Relaxed structures from a DFT study of one Mo atom on free-standing monolayer 1H-MoS2 with one S vacancy in the upper face

They can include metastable forms and reference structures, such as a clean host or a free molecule. Learned potentials proposed many of the starting structures, and made any amorphous part.

A slab (Mo28S53, net moment 2 μB), relaxed in r2SCAN+rVV10:
81
Lattice="14.2758 8.2421 0 -14.2758 8.2421 0 0 0 17" pbc="T T F"
S 11.083 8.643 6.721
S -1.249 13.52 6.723
S 9.271 5.354 6.775
S 1.606 2.728 6.924
S -1.57 2.805 6.926
S 14.264 8.235 6.906
S -11.111 8.27 6.924
S 1.643 13.724 6.928
S 4.753 2.745 6.973
S -4.785 2.833 6.984
S -9.488 5.495 6.963
S -6.34 5.53 6.984
S -3.167 5.532 6.973
S 0.014 5.521 6.961
S 3.174 5.483 6.978
S 6.304 5.495 6.991
S -1.572 8.247 6.986
S 1.619 8.23 6.984
S 4.771 8.243 6.992
S -7.941 8.251 6.978
S -4.752 8.254 6.992
S 7.935 8.264 7.009
S 0.061 10.925 6.985
S -6.366 10.956 6.99
S -3.152 10.984 7.009
S 3.206 10.977 6.975
S 6.355 11 6.986
Mo 11.196 6.464 7.365
Mo -1.555 0.948 8.426
Mo 1.535 0.886 8.445
Mo 0.043 14.665 8.429
Mo 3.163 3.64 8.525
Mo -6.352 3.711 8.544
Mo -3.158 3.707 8.522
Mo 0.022 3.664 8.483
Mo 6.324 3.652 8.54
Mo -11.092 6.43 8.485
Mo -7.933 6.428 8.535
Mo -4.749 6.43 8.546
Mo -1.574 6.418 8.534
Mo 1.6 6.401 8.535
Mo 4.741 6.404 8.546
Mo 7.902 6.404 8.534
Mo -6.359 9.148 8.546
Mo 0.037 9.129 8.545
Mo -9.542 9.162 8.526
Mo -3.158 9.159 8.547
Mo 3.193 9.158 8.547
Mo 6.352 9.171 8.548
Mo 9.529 9.247 8.528
Mo -4.779 11.885 8.534
Mo -1.504 11.871 8.529
Mo 1.631 11.897 8.523
Mo 4.771 11.913 8.535
Mo 11.203 6.469 9.558
S -1.515 2.738 10.022
S 1.537 2.667 10.042
S -11.198 8.241 10.043
S 1.613 13.804 10.024
S 4.736 2.735 10.095
S -4.761 2.823 10.087
S -9.529 5.517 10.074
S -6.348 5.532 10.103
S -3.152 5.51 10.098
S 0.012 5.473 10.073
S 3.16 5.465 10.096
S 6.314 5.493 10.091
S -7.963 8.248 10.096
S -1.569 8.237 10.101
S 1.615 8.221 10.103
S 4.77 8.242 10.106
S -4.753 8.254 10.106
S 7.957 8.258 10.07
S -6.362 10.965 10.091
S -3.147 11.005 10.07
S 0.064 10.95 10.089
S 3.196 11 10.1
S 6.349 11.008 10.102
S 9.303 5.371 10.265
S 11.187 8.61 10.277
S -1.228 13.626 10.279

A slab (Mo28S53, net moment 2 μB), relaxed in r2SCAN+rVV10:
81
Lattice="14.2758 8.2421 0 -14.2758 8.2421 0 0 0 17" pbc="T T F"
S -0.099 0.593 6.473
S 1.864 13.384 6.749
S -1.672 2.96 6.931
S 1.637 2.975 6.902
S -11.227 8.198 6.888
S 4.756 2.766 7.042
S 4.882 13.623 6.997
S -6.336 5.453 7.118
S -3.216 5.546 7.096
S 6.355 5.506 7.142
S -0.009 5.619 7.052
S 3.206 5.567 7.103
S -7.959 8.217 7.051
S -4.793 8.238 7.109
S 11.076 8.174 7.112
S -1.62 8.262 7.123
S 1.606 8.26 7.141
S -0.052 10.933 7.12
S 3.213 10.882 7.121
S 9.497 10.945 7.133
S -6.349 10.986 7.118
S 4.8 8.238 7.172
S 7.969 8.234 7.187
S 6.376 10.929 7.155
S -3.171 11.001 7.163
S -4.747 13.712 7.162
Mo 0.711 15.234 7.529
S -1.32 13.901 7.592
Mo 1.443 1.151 8.341
Mo -1.522 1.08 8.387
Mo 3.236 14.536 8.423
Mo -0.006 3.743 8.523
Mo -9.607 9.14 8.533
Mo -3.197 3.697 8.626
Mo 3.163 3.695 8.598
Mo -7.957 6.382 8.625
Mo -6.4 9.136 8.645
Mo 1.561 11.793 8.616
Mo -4.789 6.413 8.672
Mo -1.612 6.43 8.654
Mo 1.588 6.426 8.661
Mo 4.769 6.41 8.707
Mo 7.938 6.385 8.723
Mo -3.222 9.141 8.687
Mo -0.014 9.133 8.694
Mo 3.199 9.133 8.722
Mo 6.376 9.136 8.743
Mo 9.585 9.139 8.707
Mo -7.96 11.884 8.653
Mo -4.782 11.884 8.715
Mo 4.772 11.878 8.665
Mo 7.939 11.88 8.702
Mo -1.569 11.801 8.768
Mo -3.248 14.574 8.808
Mo -0.658 15.338 9.52
S 1.347 13.934 9.796
S -11.341 8.229 9.918
S -1.524 2.747 10.075
S 1.507 2.737 10.094
S -8.061 8.236 10.146
S -9.586 10.918 10.145
S -4.711 2.741 10.241
S -6.383 5.5 10.223
S -3.186 5.495 10.215
S -0.015 5.485 10.175
S 3.155 5.467 10.217
S -4.83 8.23 10.228
S -1.622 8.221 10.236
S 11.442 8.242 10.228
S -6.407 10.943 10.224
S 3.157 11.009 10.234
S 4.683 13.755 10.164
S 6.325 5.447 10.251
S 1.58 8.215 10.252
S 4.777 8.221 10.293
S 8 8.226 10.282
S -3.217 10.914 10.28
S 0.042 10.938 10.267
S 6.345 10.992 10.266
S -4.839 13.682 10.322
S -1.807 13.523 10.527

A slab (Mo28S53, net moment 2 μB), relaxed in r2SCAN+rVV10:
81
Lattice="14.2758 8.2421 0 -14.2758 8.2421 0 0 0 17" pbc="T T F"
S 10.931 8.893 6.609
S -1.104 13.254 6.61
S -0.139 16.398 6.779
S 1.583 2.721 6.981
S -1.599 2.937 6.962
S -11.123 8.244 6.981
S 1.748 13.623 6.962
Mo -2.394 15.097 6.965
S -4.851 2.894 7.116
S -9.461 5.469 7.084
S -6.348 5.538 7.139
S 0.01 5.548 7.084
S 3.187 5.481 7.097
S 6.386 5.508 7.137
S -3.193 5.564 7.114
S -1.577 8.237 7.143
S 1.626 8.21 7.139
S 4.774 8.226 7.139
S -7.931 8.254 7.097
S -4.76 8.256 7.14
S 7.914 8.254 7.12
S 0.085 10.828 7.117
S 3.226 10.929 7.115
S -9.498 10.995 7.07
S -6.308 11.01 7.137
S -3.166 10.96 7.12
S 6.349 10.992 7.143
S -4.543 13.856 7.253
Mo -1.658 1.023 8.313
Mo 0.062 14.529 8.314
Mo -12.836 9.068 8.433
Mo 3.153 3.613 8.604
Mo -3.178 3.718 8.63
Mo 0.006 3.66 8.56
Mo -11.098 6.409 8.56
Mo -9.566 9.159 8.604
Mo 9.495 9.256 8.602
Mo -1.508 11.829 8.603
Mo 1.636 11.865 8.631
Mo -6.375 3.722 8.708
Mo -7.943 6.436 8.671
Mo -4.764 6.438 8.703
Mo -1.583 6.409 8.68
Mo 1.607 6.379 8.671
Mo 4.763 6.384 8.677
Mo 7.955 6.442 8.708
Mo 0.04 9.094 8.709
Mo 3.198 9.131 8.703
Mo -6.361 9.167 8.678
Mo -3.164 9.156 8.697
Mo 6.352 9.158 8.696
Mo -7.928 11.902 8.665
Mo -4.715 11.902 8.708
Mo 4.763 11.9 8.68
Mo -3.176 14.645 9.084
S 1.497 2.581 10.072
S -1.534 2.672 10.076
S -11.287 8.24 10.072
S 11.214 8.452 10.14
S -1.344 13.72 10.14
S 1.552 13.812 10.077
S -4.752 2.794 10.21
S 0.013 5.43 10.193
S 3.167 5.411 10.208
S -9.562 5.53 10.193
S -3.162 5.493 10.24
S 6.34 5.484 10.233
S -8.001 8.272 10.208
S 7.976 8.283 10.229
S -9.558 10.961 10.181
S -6.352 10.983 10.233
S -3.11 11 10.23
S 0.049 10.964 10.211
S 3.18 10.991 10.241
S -6.37 5.547 10.262
S -1.581 8.219 10.259
S 1.623 8.186 10.262
S 4.778 8.208 10.253
S -4.774 8.268 10.253
S 6.332 10.998 10.258
S -4.9 13.65 10.391
